Relaxed structures from a DFT study of these cases:
- Ir (Fm-3m)
- pseudomorphic Ir on Ag(100)

They can include metastable forms and reference structures, such as a clean host or a free molecule. Learned potentials proposed many of the starting structures, and made any amorphous part.

Whole layers (Ag9Ir, net moment 1.3 μB), relaxed in r2SCAN+rVV10 with the first 2 atoms held:
10
Lattice="2.8829 0 0 0 2.8829 0 0 0 38.3" pbc="T T F"
Ag 0 0 2
Ag 1.441 1.441 4.039
Ag 0 0 6.086
Ag 1.441 1.441 8.131
Ag 0 0 10.172
Ag 1.441 1.441 12.213
Ag 0 0 14.253
Ag 1.441 1.441 16.29
Ag 0 0 18.328
Ir 1.441 1.441 20.274

Whole layers (Ag9Ir, net moment 0.9 μB), relaxed in PBEsol with the first 2 atoms held:
10
Lattice="2.8668 0 0 0 2.8668 0 0 0 38.0859" pbc="T T F"
Ag 0 0 1.989
Ag 1.433 1.433 4.016
Ag 0 0 6.049
Ag 1.433 1.433 8.084
Ag 0 0 10.114
Ag 1.433 1.433 12.145
Ag 0 0 14.175
Ag 1.433 1.433 16.2
Ag 0 0 18.227
Ir 1.433 1.433 20.148

Whole layers (Ag9Ir, net moment 1 μB), relaxed in rev-vdW-DF2 with the first 2 atoms held:
10
Lattice="2.9051 0 0 0 2.9051 0 0 0 38.5961" pbc="T T F"
Ag 0 0 2.015
Ag 1.453 1.453 4.07
Ag 0 0 6.131
Ag 1.453 1.453 8.193
Ag 0 0 10.251
Ag 1.453 1.453 12.308
Ag 0 0 14.366
Ag 1.453 1.453 16.418
Ag 0 0 18.469
Ir 1.453 1.453 20.412

Whole layers (Ag9Ir, net moment 1.3 μB), relaxed in RPBE with the first 2 atoms held:
10
Lattice="2.9775 0 0 0 2.9775 0 0 0 39.5578" pbc="T T F"
Ag 0 0 2.066
Ag 1.489 1.489 4.171
Ag 0 0 6.285
Ag 1.489 1.489 8.4
Ag 0 0 10.511
Ag 1.489 1.489 12.621
Ag 0 0 14.732
Ag 1.489 1.489 16.835
Ag 0 0 18.943
Ir 1.489 1.489 20.876

Whole layers (Ag9Ir2, net moment 0.4 μB), relaxed in r2SCAN+rVV10 with the first 2 atoms held:
11
Lattice="2.8829 0 0 0 2.8829 0 0 0 38.3" pbc="T T F"
Ag 0 0 2
Ag 1.441 1.441 4.039
Ag 0 0 6.09
Ag 1.441 1.441 8.14
Ag 0 0 10.188
Ag 1.441 1.441 12.233
Ag 0 0 14.28
Ag 1.441 1.441 16.32
Ag 0 0 18.36
Ir 1.441 1.441 20.393
Ir 0 0 21.983

Whole layers (Ag9Ir2), relaxed in PBEsol with the first 2 atoms held:
11
Lattice="2.8668 0 0 0 2.8668 0 0 0 38.0859" pbc="T T F"
Ag 0 0 1.989
Ag 1.433 1.433 4.016
Ag 0 0 6.051
Ag 1.433 1.433 8.085
Ag 0 0 10.118
Ag 1.433 1.433 12.149
Ag 0 0 14.18
Ag 1.433 1.433 16.207
Ag 0 0 18.234
Ir 1.433 1.433 20.25
Ir 2.866 2.866 21.855

Whole layers (Ag9Ir2), relaxed in rev-vdW-DF2 with the first 2 atoms held:
11
Lattice="2.9051 0 0 0 2.9051 0 0 0 38.5961" pbc="T T F"
Ag 0 0 2.015
Ag 1.453 1.453 4.07
Ag 0 0 6.133
Ag 1.453 1.453 8.196
Ag 0 0 10.257
Ag 1.453 1.453 12.317
Ag 0 0 14.377
Ag 1.453 1.453 16.431
Ag 0 0 18.483
Ir 1.453 1.453 20.518
Ir 0 0 22.119

Whole layers (Ag9Ir2), relaxed in RPBE with the first 2 atoms held:
11
Lattice="2.9775 0 0 0 2.9775 0 0 0 39.5578" pbc="T T F"
Ag 0 0 2.066
Ag 1.489 1.489 4.171
Ag 0 0 6.287
Ag 1.489 1.489 8.403
Ag 0 0 10.517
Ag 1.489 1.489 12.628
Ag 0 0 14.742
Ag 1.489 1.489 16.849
Ag 0 0 18.957
Ir 1.489 1.489 21.012
Ir 0 0 22.554

Whole layers (Ag9Ir3), relaxed in r2SCAN+rVV10 with the first 2 atoms held:
12
Lattice="2.8829 0 0 0 2.8829 0 0 0 38.3" pbc="T T F"
Ag 0 0 2
Ag 1.441 1.441 4.039
Ag 0 0 6.084
Ag 1.442 1.442 8.128
Ag 0 0 10.167
Ag 1.442 1.442 12.207
Ag 0.001 0.001 14.247
Ag 1.442 1.442 16.281
Ag 0.001 0.001 18.3
Ir 1.442 1.442 20.296
Ir 0.001 0.001 22.033
Ir 1.442 1.442 23.728

Whole layers (Ag9Ir3), relaxed in PBEsol with the first 2 atoms held:
12
Lattice="2.8668 0 0 0 2.8668 0 0 0 38.0859" pbc="T T F"
Ag 0 0 1.989
Ag 1.433 1.433 4.016
Ag 0 0 6.05
Ag 1.433 1.433 8.085
Ag 0 0 10.116
Ag 1.433 1.433 12.148
Ag 0 0 14.179
Ag 1.434 1.434 16.204
Ag 0 0 18.22
Ir 1.434 1.434 20.208
Ir 0 0 21.957
Ir 1.434 1.434 23.662

Whole layers (Ag9Ir3), relaxed in rev-vdW-DF2 with the first 2 atoms held:
12
Lattice="2.9051 0 0 0 2.9051 0 0 0 38.5961" pbc="T T F"
Ag 0 0 2.015
Ag 1.453 1.453 4.07
Ag 0 0 6.132
Ag 1.453 1.453 8.195
Ag 0 0 10.254
Ag 1.453 1.453 12.312
Ag 0 0 14.372
Ag 1.453 1.453 16.425
Ag 0 0 18.464
Ir 1.453 1.453 20.469
Ir 0 0 22.217
Ir 1.453 1.453 23.922

Whole layers (Ag9Ir3), relaxed in RPBE with the first 2 atoms held:
12
Lattice="2.9775 0 0 0 2.9775 0 0 0 39.5578" pbc="T T F"
Ag 0 0 2.066
Ag 1.489 1.489 4.171
Ag 0 0 6.284
Ag 1.489 1.489 8.397
Ag 0 0 10.507
Ag 1.489 1.489 12.615
Ag 0 0 14.726
Ag 1.489 1.489 16.829
Ag 0 0 18.921
Ir 1.489 1.489 20.939
Ir 0 0 22.653
Ir 1.489 1.489 24.32

Whole layers (Ag9Ir, net moment 0.8 μB), relaxed in r2SCAN+rVV10 with the first 2 atoms held:
10
Lattice="2.8829 0 0 0 2.8829 0 0 0 38.3" pbc="T T F"
Ag 0 0 2
Ag 1.441 1.441 4.039
Ag 0 0 6.086
Ag 1.441 1.441 8.133
Ag 0 0 10.174
Ag 1.441 1.441 12.216
Ag 0 0 14.252
Ag 1.441 1.441 16.281
Ir 0 0 18.231
Ag 1.441 1.441 20.137

Whole layers (Ag9Ir), relaxed in PBEsol with the first 2 atoms held:
10
Lattice="2.8668 0 0 0 2.8668 0 0 0 38.0859" pbc="T T F"
Ag 0 0 1.989
Ag 1.433 1.433 4.016
Ag 0 0 6.048
Ag 1.433 1.433 8.083
Ag 0 0 10.112
Ag 1.433 1.433 12.143
Ag 0 0 14.168
Ag 1.433 1.433 16.187
Ir 0 0 18.117
Ag 1.433 1.433 20.003

Whole layers (Ag9Ir), relaxed in rev-vdW-DF2 with the first 2 atoms held:
10
Lattice="2.9051 0 0 0 2.9051 0 0 0 38.5961" pbc="T T F"
Ag 0 0 2.015
Ag 1.453 1.453 4.07
Ag 0 0 6.131
Ag 1.453 1.453 8.194
Ag 0 0 10.252
Ag 1.453 1.453 12.311
Ag 0 0 14.364
Ag 1.453 1.453 16.406
Ir 0 0 18.351
Ag 1.453 1.453 20.259

Whole layers (Ag9Ir, net moment 0.6 μB), relaxed in RPBE with the first 2 atoms held:
10
Lattice="2.9775 0 0 0 2.9775 0 0 0 39.5578" pbc="T T F"
Ag 0 0 2.066
Ag 1.489 1.489 4.171
Ag 0 0 6.283
Ag 1.489 1.489 8.398
Ag 0 0 10.506
Ag 1.489 1.489 12.618
Ag 0 0 14.723
Ag 1.489 1.489 16.821
Ir 0 0 18.767
Ag 1.489 1.489 20.662
